Relaxed structures: I4/mmm MoSi2(001) on Fd-3m MgAl2O4(110)

9 cells of MoSi2(001) on 2 of MgAl2O4(110), with [1-30] along [1-1-2]; the film is strained by +2.9% and −3.0% in the plane and +0.5% along its normal. The learned potential PET-MAD placed the film on the substrate, for up to three pairs of terminations. DFT then relaxed up to 6 Å on each side of the interface, with the rest of the substrate held and the rest of the film rigid, and the same atoms of each slab alone.

The interface (56 Al, 28 Mg, 27 Mo, 112 O and 54 Si atoms), relaxed in r2SCAN+rVV10:
277
Lattice="5.7005 8.0617 0 -5.7005 8.0617 0 0 0 44.8" pbc="T T F"
O -2.004 4.549 6.576
O -2.004 12.611 6.576
O -2.772 9.26 6.781
O 2.929 9.26 6.781
Al -2.694 11.063 6.909
Al 3.006 11.063 6.909
O 1.476 2.97 7.839
Mg -0.223 4.125 7.828
Mg -2.751 5.984 7.775
Mg 2.95 5.984 7.775
O 1.476 11.032 7.839
Mg -0.223 12.187 7.828
O -4.298 7.169 7.984
O 1.402 7.169 7.984
O -1.323 7.204 8.092
O 4.378 7.204 8.092
Al -4.129 8.952 8.056
Al 1.571 8.952 8.056
O -1.491 2.736 8.24
Al -1.535 8.942 8.197
Al 4.166 8.942 8.197
O -1.491 10.797 8.24
O 0.066 0.906 9.116
O 0.067 8.968 9.116
Al 0.058 6.991 9.268
Al 0.058 15.053 9.268
O -2.92 9.212 9.398
O 2.781 9.212 9.398
O -2.838 4.902 9.524
O 2.862 4.902 9.524
O 0.004 5.119 9.496
Al -2.833 11.097 9.543
Al 2.868 11.097 9.543
O 0.004 13.181 9.496
Mg 0.008 1.99 10.78
O 1.563 3.14 10.838
Al 1.419 5.048 10.804
Al -1.414 5.063 10.817
O -4.442 6.924 10.808
O -1.244 6.942 10.829
O 1.259 6.923 10.808
O 4.456 6.942 10.829
Mg 0.008 10.051 10.78
O 1.563 11.202 10.838
Al -1.414 13.125 10.817
Al 1.419 13.11 10.804
O -1.561 3.13 10.889
Mg -2.851 7.974 10.883
Mg 2.849 7.974 10.883
O -1.561 11.191 10.889
O -2.85 4.93 12.091
O 2.85 4.93 12.091
O 0 5.147 12.091
O 0 13.209 12.091
Al 0 7.054 12.245
Al -2.85 11.085 12.245
Al 2.85 11.085 12.245
Al 0 15.116 12.245
O 0 0.899 12.398
O 0 8.961 12.398
O -2.85 9.178 12.398
O 2.85 9.178 12.398
O -1.578 2.915 13.67
O 1.578 2.915 13.67
Mg 0 4.031 13.67
Mg -2.85 6.046 13.67
Mg 2.85 6.046 13.67
O -4.429 7.162 13.67
O -1.272 7.162 13.67
O 1.272 7.162 13.67
O 4.429 7.162 13.67
Al -4.275 9.069 13.67
Al -1.425 9.069 13.67
Al 1.425 9.069 13.67
Al 4.275 9.069 13.67
O -1.578 10.976 13.67
O 1.578 10.976 13.67
Mg 0 12.093 13.67
O 0 0.899 14.942
O 0 8.961 14.942
O -2.85 9.178 14.942
O 2.85 9.178 14.942
Al 0 7.054 15.095
Al -2.85 11.085 15.095
Al 2.85 11.085 15.095
Al 0 15.116 15.095
O -2.85 4.93 15.248
O 2.85 4.93 15.248
O 0 5.147 15.248
O 0 13.209 15.248
Mg 0 2.015 16.52
O -1.578 3.131 16.52
O 1.578 3.131 16.52
Al -1.425 5.039 16.52
Al 1.425 5.039 16.52
O -4.429 6.946 16.52
O -1.272 6.946 16.52
O 1.272 6.946 16.52
O 4.429 6.946 16.52
Mg -2.85 8.062 16.52
Mg 2.85 8.062 16.52
Mg 0 10.077 16.52
O -1.578 11.193 16.52
O 1.578 11.193 16.52
Al -1.425 13.1 16.52
Al 1.425 13.1 16.52
O -2.85 4.93 17.792
O 2.85 4.93 17.792
O 0 5.147 17.792
O 0 13.209 17.792
Al 0 7.054 17.945
Al -2.85 11.085 17.945
Al 2.85 11.085 17.945
Al 0 15.116 17.945
O 0 0.899 18.098
O 0 8.961 18.098
O -2.85 9.178 18.098
O 2.85 9.178 18.098
O -1.578 2.915 19.37
O 1.578 2.915 19.37
Mg 0 4.031 19.37
Mg -2.85 6.046 19.37
Mg 2.85 6.046 19.37
O -4.429 7.162 19.37
O -1.272 7.162 19.37
O 1.272 7.162 19.37
O 4.429 7.162 19.37
Al -4.275 9.069 19.37
Al -1.425 9.069 19.37
Al 1.425 9.069 19.37
Al 4.275 9.069 19.37
O -1.578 10.976 19.37
O 1.578 10.976 19.37
Mg 0 12.093 19.37
O 0 0.899 20.642
O 0 8.961 20.642
O -2.85 9.178 20.642
O 2.85 9.178 20.642
Al 0 7.054 20.795
Al -2.85 11.085 20.795
Al 2.85 11.085 20.795
Al 0 15.116 20.795
O -2.85 4.93 20.949
O 2.85 4.93 20.949
O 0 5.147 20.949
O 0 13.209 20.949
Mg 0 2.046 22.202
O -1.569 3.151 22.186
O 1.567 3.154 22.188
Al -1.413 5.06 22.234
Al 1.415 5.058 22.241
O -4.451 6.914 22.201
O -1.244 6.948 22.223
O 4.438 6.911 22.216
O 1.25 6.954 22.236
Mg -2.852 7.987 22.163
Mg 2.855 7.998 22.175
Mg -0.003 10.094 22.224
O -1.586 11.201 22.217
O 1.581 11.2 22.205
Al -1.427 13.091 22.229
Al 1.419 13.1 22.227
O -2.842 4.934 23.496
O 2.838 4.939 23.511
O 0.007 5.148 23.577
Al -2.889 11.125 23.599
Al 2.876 11.121 23.576
O -0.019 13.122 23.563
O -2.824 9.22 23.656
O 2.837 9.219 23.678
Al -0.031 15.007 23.723
O -0.024 0.896 23.774
Al 0.014 7.042 23.767
O 0.026 9.15 23.936
Al -4.23 8.938 24.768
O -1.498 2.819 24.935
O 1.482 2.798 24.928
O -4.372 7.169 24.88
Al 4.212 9.001 24.851
Al -1.504 9.064 24.947
O 4.35 7.235 24.959
O -1.325 7.332 24.954
O 1.347 7.311 25.015
Al 1.539 9.075 24.953
Mg -2.789 6.144 25.05
Mg 2.829 6.109 25.121
O -1.683 10.92 25.114
O 1.678 10.98 25.07
Mg -0.032 4.074 25.279
Mg -0.003 12.012 25.264
O -1.879 4.966 26.318
O -3.174 8.995 26.261
O 3.009 9.2 26.319
Al -3.099 10.946 26.397
Al 3.084 11.27 26.358
O 2.573 4.727 26.458
Si 0.137 2.915 27.876
Si -3.549 8.504 27.936
Si -1.774 5.432 27.975
Si 3.31 9.128 28.035
Si -1.009 10.087 27.99
Si 1.298 11.921 28.017
Si -0.522 14.54 28.01
Si 2.576 4.828 28.126
Si 0.801 7.362 28.102
Mo -0.133 0.682 29.233
Mo -3.964 6.096 29.247
Mo -2.117 3.306 29.257
Mo 0.397 5.166 29.343
Mo 2.988 6.964 29.348
Mo -1.441 7.811 29.251
Mo 1.087 9.612 29.341
Mo -3.319 10.609 29.265
Mo -0.817 12.363 29.325
Si 0.129 2.915 30.506
Si -3.645 8.317 30.548
Si -1.143 10.093 30.542
Si 1.412 11.894 30.547
Si -0.48 14.586 30.545
Si 2.657 4.73 30.627
Si -1.802 5.603 30.574
Si 0.767 7.387 30.59
Si 3.33 9.194 30.599
Si -0.168 0.691 31.872
Si -2.082 3.37 31.885
Si 0.438 5.154 31.891
Si -3.986 6.063 31.871
Si 2.992 6.959 31.899
Si -1.448 7.854 31.875
Si 1.078 9.649 31.885
Si -3.349 10.541 31.884
Si -0.803 12.33 31.882
Mo 0.136 2.925 33.19
Mo 2.67 4.717 33.19
Mo -1.764 5.613 33.19
Mo 0.769 7.404 33.19
Mo -3.664 8.3 33.19
Mo 3.303 9.195 33.19
Mo -1.131 10.091 33.19
Mo 1.403 11.883 33.19
Mo -0.498 14.57 33.19
Si -0.182 0.685 34.465
Si -2.082 3.372 34.465
Si 0.452 5.164 34.465
Si -3.982 6.06 34.465
Si 2.985 6.955 34.465
Si -1.448 7.851 34.465
Si 1.085 9.643 34.465
Si -3.349 10.538 34.465
Si -0.815 12.33 34.465
Si 0.137 2.925 35.77
Si 2.671 4.716 35.77
Si -1.763 5.612 35.77
Si 0.77 7.403 35.77
Si -3.663 8.299 35.77
Si 3.304 9.195 35.77
Si -1.13 10.091 35.77
Si 1.404 11.882 35.77
Si -0.496 14.569 35.77
Mo -0.18 0.686 37.02
Mo -2.081 3.373 37.02
Mo 0.453 5.164 37.02
Mo -3.981 6.06 37.02
Mo 2.986 6.956 37.02
Mo -1.447 7.851 37.02
Mo 1.086 9.643 37.02
Mo -3.348 10.539 37.02
Mo -0.814 12.33 37.02
Si 0.138 2.924 38.269
Si 2.672 4.716 38.269
Si -1.762 5.612 38.269
Si 0.771 7.403 38.269
Si -3.662 8.299 38.269
Si 3.305 9.194 38.269
Si -1.129 10.09 38.269
Si 1.405 11.882 38.269
Si -0.495 14.569 38.269

The strained slab of I4/mmm MoSi2(001) alone (27 Mo and 54 Si atoms), relaxed in r2SCAN+rVV10:
81
Lattice="5.7005 8.0617 0 -5.7005 8.0617 0 0 0 24" pbc="T T F"
Si 0.117 2.96 6.911
Si 2.65 4.751 6.911
Si -1.783 5.647 6.911
Si 0.75 7.439 6.911
Si -3.684 8.334 6.911
Si 3.284 9.23 6.911
Si -1.15 10.126 6.911
Si 1.384 11.917 6.911
Si -0.517 14.604 6.911
Mo -0.2 0.72 8.117
Mo -2.1 3.408 8.117
Mo 0.433 5.199 8.117
Mo -4 6.095 8.117
Mo 2.967 6.99 8.117
Mo -1.467 7.886 8.117
Mo 1.067 9.678 8.117
Mo -3.367 10.573 8.117
Mo -0.834 12.365 8.117
Si 0.116 2.96 9.4
Si 2.65 4.751 9.4
Si -1.784 5.647 9.4
Si 0.75 7.438 9.4
Si -3.684 8.334 9.4
Si 3.284 9.23 9.4
Si -1.15 10.126 9.4
Si 1.383 11.917 9.4
Si -0.517 14.604 9.4
Si -0.202 0.719 10.702
Si -2.102 3.406 10.702
Si 0.432 5.198 10.702
Si -4.002 6.094 10.702
Si 2.965 6.989 10.702
Si -1.468 7.885 10.702
Si 1.065 9.677 10.702
Si -3.369 10.572 10.702
Si -0.835 12.364 10.702
Mo 0.115 2.958 12.003
Mo 2.648 4.75 12.003
Mo -1.785 5.646 12.003
Mo 0.748 7.437 12.003
Mo -3.685 8.333 12.003
Mo 3.282 9.229 12.003
Mo -1.152 10.124 12.003
Mo 1.382 11.916 12.003
Mo -0.518 14.603 12.003
Si -0.203 0.718 13.277
Si -2.103 3.405 13.277
Si 0.431 5.197 13.277
Si -4.003 6.093 13.277
Si 2.964 6.989 13.277
Si -1.47 7.884 13.277
Si 1.064 9.676 13.277
Si -3.37 10.572 13.277
Si -0.836 12.363 13.277
Si 0.116 2.958 14.582
Si 2.65 4.749 14.582
Si -1.784 5.645 14.582
Si 0.75 7.436 14.582
Si -3.684 8.332 14.582
Si 3.283 9.228 14.582
Si -1.151 10.124 14.582
Si 1.383 11.915 14.582
Si -0.517 14.602 14.582
Mo -0.201 0.719 15.832
Mo -2.102 3.406 15.832
Mo 0.432 5.197 15.832
Mo -4.002 6.093 15.832
Mo 2.965 6.989 15.832
Mo -1.468 7.885 15.832
Mo 1.065 9.676 15.832
Mo -3.369 10.572 15.832
Mo -0.835 12.363 15.832
Si 0.117 2.957 17.081
Si 2.651 4.749 17.081
Si -1.783 5.645 17.081
Si 0.751 7.436 17.081
Si -3.683 8.332 17.081
Si 3.284 9.228 17.081
Si -1.15 10.123 17.081
Si 1.384 11.915 17.081
Si -0.516 14.602 17.081
